Relaxed structures: F-43m TiPtSn(110) on Fd-3m Si(110)

3 cells of TiPtSn(110) on 4 of Si(110), with [1-1-2] along [1-10]; the film is strained by +1.5% and +1.5% in the plane and −1.3% along its normal. The learned potential PET-MAD placed the film on the substrate, for up to three pairs of terminations. DFT then relaxed up to 6 Å on each side of the interface, with the rest of the substrate held and the rest of the film rigid, and the same atoms of each slab alone.

The interface (8 H, 33 Pt, 96 Si, 33 Sn and 33 Ti atoms), relaxed in r2SCAN+rVV10:
203
Lattice="7.6806 0 0 0 10.862 0 0 0 60.48" pbc="T T F"
H 0.008 2.223 7.211
H 3.848 2.223 7.211
H 1.932 4.58 7.211
H 5.772 4.58 7.211
H 0.008 7.654 7.211
H 3.848 7.654 7.211
H 1.932 10.011 7.211
H 5.772 10.011 7.211
Si 1.927 0.02 8.427
Si 5.768 0.02 8.427
Si 0.008 1.355 8.428
Si 3.849 1.355 8.428
Si 1.927 5.451 8.427
Si 5.768 5.451 8.427
Si 0.008 6.786 8.428
Si 3.849 6.786 8.428
Si 0.006 2.723 10.327
Si 3.846 2.723 10.327
Si 1.927 4.077 10.326
Si 5.767 4.077 10.326
Si 0.006 8.154 10.327
Si 3.846 8.154 10.327
Si 1.927 9.508 10.326
Si 5.767 9.508 10.326
Si 1.922 0.004 12.241
Si 5.763 0.004 12.241
Si 0.004 1.359 12.239
Si 3.844 1.359 12.239
Si 1.922 5.435 12.241
Si 5.763 5.435 12.241
Si 0.004 6.79 12.239
Si 3.844 6.79 12.239
Si 0 2.716 14.154
Si 3.84 2.716 14.154
Si 1.92 4.073 14.154
Si 5.76 4.073 14.154
Si 0 8.146 14.154
Si 3.84 8.146 14.154
Si 1.92 9.504 14.154
Si 5.76 9.504 14.154
Si 1.92 0 16.074
Si 5.76 0 16.074
Si 0 1.358 16.074
Si 3.84 1.358 16.074
Si 1.92 5.431 16.074
Si 5.76 5.431 16.074
Si 0 6.789 16.074
Si 3.84 6.789 16.074
Si 0 2.716 17.994
Si 3.84 2.716 17.994
Si 1.92 4.073 17.994
Si 5.76 4.073 17.994
Si 0 8.146 17.994
Si 3.84 8.146 17.994
Si 1.92 9.504 17.994
Si 5.76 9.504 17.994
Si 1.92 0 19.915
Si 5.76 0 19.915
Si 0 1.358 19.915
Si 3.84 1.358 19.915
Si 1.92 5.431 19.915
Si 5.76 5.431 19.915
Si 0 6.789 19.915
Si 3.84 6.789 19.915
Si 0 2.716 21.835
Si 3.84 2.716 21.835
Si 1.92 4.073 21.835
Si 5.76 4.073 21.835
Si 0 8.146 21.835
Si 3.84 8.146 21.835
Si 1.92 9.504 21.835
Si 5.76 9.504 21.835
Si 1.92 0 23.755
Si 5.76 0 23.755
Si 0 1.358 23.755
Si 3.84 1.358 23.755
Si 1.92 5.431 23.755
Si 5.76 5.431 23.755
Si 0 6.789 23.755
Si 3.84 6.789 23.755
Si 3.81 2.745 25.646
Si 0.039 2.719 25.665
Si 5.773 4.031 25.652
Si 1.915 4.119 25.688
Si 3.864 8.114 25.7
Si 7.678 8.127 25.694
Si 1.933 9.469 25.69
Si 5.77 9.502 25.673
Si 5.755 0.121 27.493
Si 3.802 1.381 27.53
Si 0.057 1.345 27.56
Si 5.814 5.314 27.604
Si 3.9 6.698 27.611
Si 7.655 6.764 27.632
Si 1.942 10.811 27.621
Si 1.917 5.441 27.654
Si 4.04 8.138 29.426
Si 7.487 8.309 29.385
Si 1.963 9.3 29.446
Si 3.877 2.565 29.537
Si 5.645 9.845 29.491
Si 0.132 2.517 29.587
Si 5.863 3.989 29.555
Si 1.918 4.105 29.591
Ti 3.69 9.827 31.418
Sn 0.942 0.642 31.568
Ti 5.964 2.392 31.615
Ti 0.752 5.963 31.633
Sn 5.826 7.66 31.61
Pt 0.821 8.68 31.58
Pt 3.506 1.516 31.687
Pt 5.998 5.033 31.729
Sn 3.426 4.248 31.833
Sn 2.172 7.889 33.7
Ti 7.252 9.667 33.715
Sn 4.734 0.579 33.823
Pt 7.268 1.472 33.765
Ti 2.111 2.389 33.798
Sn 7.263 4.158 33.849
Pt 2.047 5.196 33.831
Ti 4.661 6.06 33.849
Pt 4.722 8.763 33.764
Sn 0.873 0.572 35.937
Pt 3.403 1.509 35.944
Ti 5.966 2.405 35.94
Sn 3.414 4.204 35.935
Ti 0.83 6.062 35.948
Sn 6.004 7.846 35.931
Pt 0.861 8.748 35.907
Ti 3.41 9.646 35.917
Pt 5.946 5.14 35.958
Sn 4.709 0.588 38.084
Pt 7.245 1.51 38.085
Ti 2.125 2.414 38.083
Sn 7.269 4.209 38.084
Pt 2.125 5.131 38.085
Ti 4.686 6.035 38.083
Sn 2.149 7.829 38.084
Pt 4.685 8.751 38.085
Ti 7.246 9.655 38.083
Sn 0.869 0.588 40.239
Pt 3.405 1.51 40.24
Ti 5.966 2.414 40.239
Sn 3.429 4.209 40.239
Pt 5.965 5.131 40.24
Ti 0.845 6.035 40.239
Sn 5.989 7.829 40.239
Pt 0.845 8.751 40.24
Ti 3.405 9.655 40.239
Sn 4.709 0.588 42.395
Pt 7.245 1.51 42.396
Ti 2.125 2.414 42.395
Sn 7.269 4.209 42.395
Pt 2.125 5.131 42.396
Ti 4.686 6.035 42.395
Sn 2.149 7.829 42.395
Pt 4.685 8.751 42.396
Ti 7.246 9.655 42.395
Sn 0.869 0.588 44.551
Pt 3.405 1.51 44.552
Ti 5.966 2.414 44.55
Sn 3.429 4.209 44.551
Pt 5.965 5.131 44.552
Ti 0.845 6.035 44.55
Sn 5.989 7.829 44.551
Pt 0.845 8.751 44.552
Ti 3.405 9.655 44.55
Sn 4.709 0.588 46.706
Pt 7.245 1.51 46.707
Ti 2.125 2.414 46.706
Sn 7.269 4.209 46.706
Pt 2.125 5.131 46.707
Ti 4.686 6.035 46.706
Sn 2.149 7.829 46.706
Pt 4.685 8.751 46.707
Ti 7.246 9.655 46.706
Pt 3.405 1.51 48.849
Ti 5.965 2.418 48.833
Pt 5.965 5.13 48.849
Ti 0.845 6.039 48.833
Pt 0.845 8.751 48.849
Ti 3.405 9.66 48.833
Sn 0.869 0.589 48.86
Sn 3.429 4.21 48.86
Sn 5.99 7.83 48.86
Sn 4.736 0.575 50.955
Pt 7.235 1.521 50.999
Ti 2.119 2.425 51.036
Sn 7.296 4.195 50.955
Pt 2.115 5.142 50.999
Ti 4.679 6.046 51.036
Sn 2.176 7.816 50.955
Pt 4.675 8.762 50.999
Ti 7.239 9.667 51.036
Pt 3.368 1.543 52.996
Ti 5.849 2.505 52.997
Pt 5.928 5.164 52.996
Ti 0.729 6.126 52.997
Pt 0.807 8.785 52.996
Ti 3.289 9.746 52.997
Sn 0.776 0.663 53.307
Sn 3.336 4.283 53.307
Sn 5.896 7.904 53.307

The strained slab of F-43m TiPtSn(110) alone (33 Pt, 33 Sn and 33 Ti atoms), relaxed in r2SCAN+rVV10:
99
Lattice="7.6806 0 0 0 10.862 0 0 0 35.84" pbc="T T F"
Sn 0.765 0.629 6.955
Sn 3.325 4.249 6.955
Sn 5.884 7.87 6.954
Pt 3.418 1.465 7.336
Ti 5.915 2.414 7.311
Pt 5.978 5.086 7.335
Ti 0.794 6.035 7.311
Pt 0.857 8.707 7.335
Ti 3.355 9.656 7.311
Pt 7.258 1.468 9.311
Ti 2.157 2.356 9.264
Pt 2.137 5.089 9.311
Ti 4.718 5.976 9.264
Pt 4.697 8.71 9.311
Ti 7.278 9.597 9.264
Sn 4.77 0.51 9.366
Sn 7.33 4.131 9.366
Sn 2.21 7.752 9.366
Sn 0.903 0.529 11.45
Sn 3.463 4.15 11.45
Sn 6.024 7.771 11.45
Pt 3.44 1.451 11.479
Ti 5.989 2.361 11.476
Pt 6 5.072 11.479
Ti 0.869 5.982 11.476
Pt 0.88 8.692 11.479
Ti 3.429 9.603 11.476
Sn 4.746 0.526 13.613
Pt 7.282 1.448 13.615
Ti 2.163 2.352 13.613
Sn 7.307 4.147 13.613
Pt 2.162 5.069 13.615
Ti 4.723 5.973 13.613
Sn 2.186 7.767 13.613
Pt 4.722 8.689 13.615
Ti 7.283 9.593 13.613
Sn 0.906 0.526 15.769
Pt 3.442 1.448 15.77
Ti 6.003 2.352 15.769
Sn 3.466 4.147 15.769
Pt 6.002 5.069 15.77
Ti 0.882 5.973 15.769
Sn 6.026 7.767 15.769
Pt 0.882 8.689 15.77
Ti 3.443 9.593 15.769
Sn 4.746 0.526 17.925
Pt 7.282 1.448 17.926
Ti 2.163 2.352 17.924
Sn 7.307 4.147 17.925
Pt 2.162 5.069 17.926
Ti 4.723 5.973 17.924
Sn 2.186 7.767 17.925
Pt 4.722 8.689 17.926
Ti 7.283 9.593 17.924
Sn 0.906 0.526 20.08
Pt 3.442 1.448 20.081
Ti 6.003 2.352 20.08
Sn 3.466 4.147 20.08
Pt 6.002 5.069 20.081
Ti 0.882 5.973 20.08
Sn 6.026 7.767 20.08
Pt 0.882 8.689 20.081
Ti 3.443 9.593 20.08
Sn 4.746 0.526 22.236
Pt 7.282 1.448 22.237
Ti 2.163 2.352 22.236
Sn 7.307 4.147 22.236
Pt 2.162 5.069 22.237
Ti 4.723 5.973 22.236
Sn 2.186 7.767 22.236
Pt 4.722 8.689 22.237
Ti 7.283 9.593 22.236
Sn 0.906 0.527 24.389
Pt 3.442 1.448 24.379
Ti 6.003 2.356 24.362
Sn 3.467 4.148 24.389
Pt 6.002 5.069 24.379
Ti 0.882 5.977 24.362
Sn 6.027 7.768 24.389
Pt 0.882 8.689 24.379
Ti 3.442 9.598 24.362
Sn 4.773 0.513 26.485
Pt 7.272 1.459 26.529
Sn 7.333 4.133 26.485
Pt 2.152 5.08 26.529
Sn 2.213 7.754 26.485
Pt 4.712 8.7 26.529
Ti 2.156 2.364 26.565
Ti 4.716 5.984 26.565
Ti 7.277 9.605 26.565
Pt 3.405 1.481 28.526
Ti 5.887 2.443 28.527
Pt 5.965 5.102 28.526
Ti 0.766 6.064 28.527
Pt 0.845 8.723 28.526
Ti 3.326 9.684 28.527
Sn 0.813 0.601 28.837
Sn 3.373 4.221 28.837
Sn 5.934 7.842 28.837
